Relaxed structures: I41/amd Sn(110) on Fm-3m PaAs(100)

8 cells of Sn(110) on 6 of PaAs(100), with [1-10] along [011]; the film is strained by −1.2% and −4.0% in the plane and +2.1% along its normal. The learned potential PET-MAD placed the film on the substrate, for up to three pairs of terminations. DFT then relaxed up to 6 Å on each side of the interface, with the rest of the substrate held and the rest of the film rigid, and the same atoms of each slab alone.

The interface (As24Pa24Sn48), relaxed in r2SCAN+rVV10:
96
Lattice="8.1564 0 0 0 12.2346 0 0 0 35.84" pbc="T T F"
As 0.005 4.049 6.895
As 4.083 4.049 6.895
As 0.005 8.127 6.895
As 4.083 8.127 6.895
As 0.005 12.205 6.895
As 4.083 12.205 6.895
Pa 2.049 2.017 7.265
Pa 6.127 2.017 7.265
Pa 2.049 6.095 7.265
Pa 6.127 6.095 7.265
Pa 2.049 10.173 7.265
Pa 6.127 10.173 7.265
Pa 0.011 0 9.895
Pa 4.089 0 9.895
Pa 0.011 4.078 9.895
Pa 4.089 4.078 9.895
Pa 0.011 8.156 9.895
Pa 4.089 8.156 9.895
As 2.045 2.04 10.004
As 6.124 2.04 10.004
As 2.045 6.118 10.004
As 6.124 6.118 10.004
As 2.045 10.197 10.004
As 6.124 10.197 10.004
As -0.001 0.003 12.777
As 4.078 0.001 12.813
Pa 2.04 2.039 12.844
Pa 6.115 2.043 12.845
As 0.001 4.078 12.799
As 4.076 4.083 12.792
Pa 2.037 6.121 12.842
Pa 6.118 6.117 12.849
As 4.079 8.156 12.785
As 8.155 8.159 12.813
Pa 6.116 10.197 12.842
Pa 2.038 10.197 12.851
Pa 8.121 12.218 15.638
Pa 4.049 0.015 15.723
Pa 4.048 4.02 15.671
Pa 8.12 4.132 15.685
Pa 8.131 8.109 15.719
Pa 4.039 8.197 15.652
As 1.944 2.044 15.766
As 6.134 2.035 15.774
As 2.076 6.108 15.76
As 6.003 6.119 15.778
As 1.981 10.195 15.787
As 6.1 10.191 15.761
Sn 7.94 6.24 18.448
Sn 3.798 1.687 18.475
Sn 3.874 10.774 18.525
Sn 7.87 9.35 18.598
Sn 7.881 3.162 18.674
Sn 3.764 4.728 18.721
Sn 7.838 0.14 18.785
Sn 3.78 7.743 18.771
Sn 5.715 0.775 20.636
Sn 1.786 2.279 20.601
Sn 5.806 3.817 20.643
Sn 1.664 5.344 20.629
Sn 5.905 6.866 20.583
Sn 5.816 9.934 20.624
Sn 1.801 11.447 20.589
Sn 1.674 8.404 20.654
Sn 3.755 0.009 22.837
Sn 7.835 1.544 22.808
Sn 3.775 3.084 22.836
Sn 7.83 4.598 22.841
Sn 3.778 6.14 22.802
Sn 7.841 7.662 22.842
Sn 3.75 9.183 22.826
Sn 7.869 10.739 22.811
Sn 1.731 0.809 24.886
Sn 5.809 2.338 24.886
Sn 1.731 3.868 24.886
Sn 5.809 5.397 24.886
Sn 1.731 6.926 24.886
Sn 5.809 8.456 24.886
Sn 1.731 9.985 24.886
Sn 5.809 11.514 24.886
Sn 7.852 0.02 27.048
Sn 3.774 1.55 27.048
Sn 7.852 3.079 27.048
Sn 3.774 4.608 27.048
Sn 7.852 6.138 27.048
Sn 3.774 7.667 27.048
Sn 7.852 9.196 27.048
Sn 3.774 10.726 27.048
Sn 5.825 0.822 29.081
Sn 1.746 2.351 29.081
Sn 5.825 3.88 29.081
Sn 1.746 5.41 29.081
Sn 5.825 6.939 29.081
Sn 1.746 8.468 29.081
Sn 5.825 9.998 29.081
Sn 1.746 11.527 29.081

The strained slab of I41/amd Sn(110) alone (Sn48), relaxed in r2SCAN+rVV10:
48
Lattice="8.1564 0 0 0 12.2346 0 0 0 24" pbc="T T F"
Sn 7.916 0.329 6.763
Sn 3.839 1.859 6.763
Sn 7.917 3.387 6.762
Sn 3.839 4.917 6.763
Sn 7.918 6.445 6.762
Sn 3.84 7.976 6.763
Sn 7.917 9.504 6.762
Sn 3.838 11.035 6.764
Sn 5.723 0.505 8.728
Sn 1.644 2.033 8.727
Sn 5.723 3.564 8.728
Sn 1.645 5.092 8.727
Sn 5.724 6.623 8.727
Sn 1.644 8.151 8.727
Sn 5.724 9.681 8.727
Sn 1.644 11.209 8.728
Sn 3.675 0.204 10.991
Sn 7.753 1.732 10.99
Sn 3.676 3.263 10.991
Sn 7.754 4.791 10.99
Sn 3.676 6.321 10.991
Sn 7.754 7.849 10.99
Sn 3.676 9.38 10.99
Sn 7.754 10.908 10.99
Sn 1.537 0.566 13.038
Sn 5.615 2.095 13.038
Sn 1.537 3.624 13.038
Sn 5.615 5.154 13.038
Sn 1.537 6.683 13.038
Sn 5.615 8.213 13.038
Sn 1.537 9.742 13.038
Sn 5.615 11.271 13.038
Sn 3.58 1.306 15.2
Sn 7.658 2.836 15.2
Sn 3.58 4.365 15.2
Sn 7.658 5.894 15.2
Sn 3.58 7.424 15.2
Sn 7.658 8.953 15.2
Sn 3.58 10.482 15.2
Sn 7.658 12.012 15.2
Sn 5.63 0.579 17.233
Sn 1.552 2.108 17.233
Sn 5.63 3.637 17.233
Sn 1.552 5.167 17.233
Sn 5.63 6.696 17.233
Sn 1.552 8.225 17.233
Sn 5.63 9.755 17.233
Sn 1.552 11.284 17.233
